Relaxed structures: InAs/Al0.625Ga0.375As0.1875Sb0.8125 on Al0.625Ga0.375As0.1875Sb0.8125(001)

Each layer is strained to the substrate's lattice, and an alloy is one quasirandom cell.

Bulk InAs, strained in its (001) plane (InAs), relaxed in r2SCAN+rVV10:
{"group": "I-4m2", "cell": {"a": 4.28, "c": 6.126}, "sites": [["As", "2d", 0, 0.5, 0.75], ["In", "2a", 0, 0, 0]]}

Bulk Al0.625Ga0.375As0.1875Sb0.8125, strained in its (001) plane (10 Al, 3 As, 6 Ga and 13 Sb atoms), relaxed in r2SCAN+rVV10:
32
Lattice="8.5602 0 0 0 8.5602 0 0 0 12.1035" pbc="T T T"
Al 4.25 4.392 0.633
Al 0.02 4.277 0.724
Al 4.173 8.469 0.745
Al 0.118 8.559 0.839
Sb 6.394 4.298 2.233
Sb 6.403 8.544 2.226
As 2.167 8.552 2.247
Sb 2.16 4.288 2.25
Ga 2.164 2.054 3.692
Al 2.143 6.524 3.698
Al 6.409 2.123 3.78
Al 6.422 6.438 3.811
Sb 0.044 2.103 5.3
Sb 4.247 2.101 5.303
Sb 0.04 6.454 5.308
Sb 4.245 6.452 5.308
Ga 0.02 4.289 6.806
Ga 4.263 4.274 6.783
Al 0.117 8.545 6.934
Al 4.169 8.558 6.913
Sb 2.158 4.289 8.338
Sb 6.404 4.292 8.341
Sb 6.407 8.545 8.345
As 2.16 8.538 8.366
Ga 2.15 2.049 9.751
Ga 2.218 6.498 9.832
Ga 6.415 2.122 9.851
Al 6.303 6.442 9.946
Sb 0.037 2.101 11.328
Sb 4.247 2.116 11.339
Sb 0.031 6.456 11.339
As 4.227 6.465 11.344

A superlattice of the two layers (17 Al, 28 As, 7 Ga, 24 In and 20 Sb atoms), relaxed in r2SCAN:
96
Lattice="8.5602 0 0 0 8.5602 0 0 0 36.5251" pbc="T T T"
In 0.033 4.26 0.747
In 4.284 0 0.817
In 8.556 0.02 0.789
In 4.247 4.276 0.773
As 2.132 0.005 2.326
As 6.428 0.007 2.329
As 2.133 4.274 2.327
As 6.427 4.272 2.266
In 6.422 2.157 3.844
In 6.427 6.403 3.829
In 2.139 2.138 3.862
In 2.134 6.421 3.85
As 4.285 2.144 5.378
As 8.556 2.143 5.383
As 4.286 6.417 5.365
As 8.556 6.416 5.378
In 0 4.281 6.913
In 4.28 4.284 6.907
In 4.282 8.557 6.902
In 8.558 8.558 6.907
As 2.142 4.281 8.438
As 6.419 4.281 8.437
As 2.142 8.559 8.438
As 6.419 8.559 8.436
In 2.142 2.142 9.971
In 6.419 2.14 9.964
In 2.14 6.417 9.972
In 6.421 6.42 9.966
As 4.285 2.144 11.5
As 8.556 2.145 11.496
As 4.284 6.414 11.499
As 8.557 6.415 11.5
In 0 0.001 13.02
In 4.298 4.28 13.039
In 8.544 4.278 13.039
In 4.28 8.558 13.02
As 2.141 0 14.544
As 2.142 4.279 14.542
As 6.42 8.558 14.547
As 6.42 4.28 14.605
In 2.144 2.143 16.067
In 6.417 2.109 16.108
In 2.14 6.416 16.066
In 6.421 6.449 16.113
As 0.02 2.119 17.631
As 4.261 2.121 17.64
As 0.023 6.438 17.641
As 4.258 6.44 17.645
Al -0.001 4.273 18.892
Al 4.282 4.276 18.905
Al 0.103 0.004 18.966
Al 4.178 0.006 18.977
As 2.135 0.013 20.412
Sb 6.426 0.003 20.412
Sb 2.134 4.273 20.429
Sb 6.426 4.276 20.464
Al 2.138 6.531 21.847
Ga 2.127 2.052 21.879
Al 6.435 2.11 21.996
Al 6.426 6.45 21.984
Sb 0.046 2.102 23.522
Sb 4.236 2.097 23.465
Sb 0.046 6.46 23.477
Sb 4.239 6.458 23.463
Ga 4.261 4.276 24.938
Ga 0.024 4.303 24.989
Al 0.12 8.534 25.121
Al 4.165 8.557 25.077
Sb 2.166 4.293 26.509
Sb 6.398 4.297 26.508
As 2.164 8.536 26.537
Sb 6.401 8.541 26.514
Ga 2.152 2.048 27.918
Ga 6.412 2.122 28.013
Ga 2.223 6.502 27.998
Al 6.301 6.441 28.114
Sb 0.037 2.1 29.492
Sb 4.246 2.116 29.505
Sb 0.034 6.458 29.502
As 4.226 6.469 29.506
Al 4.238 4.398 30.889
Al 0.034 4.279 30.984
Al 4.177 8.466 31.011
Al 0.116 8.558 31.108
Sb 2.165 4.296 32.527
Sb 6.391 4.305 32.456
As 2.171 8.546 32.509
Sb 6.4 8.537 32.496
Ga 2.176 2.042 33.956
Al 6.393 2.147 34.006
Al 2.145 6.537 33.984
Al 6.421 6.414 34.065
Sb 0.024 2.119 35.489
Sb 4.264 2.117 35.553
Sb 0.026 6.441 35.556
Sb 4.259 6.439 35.563
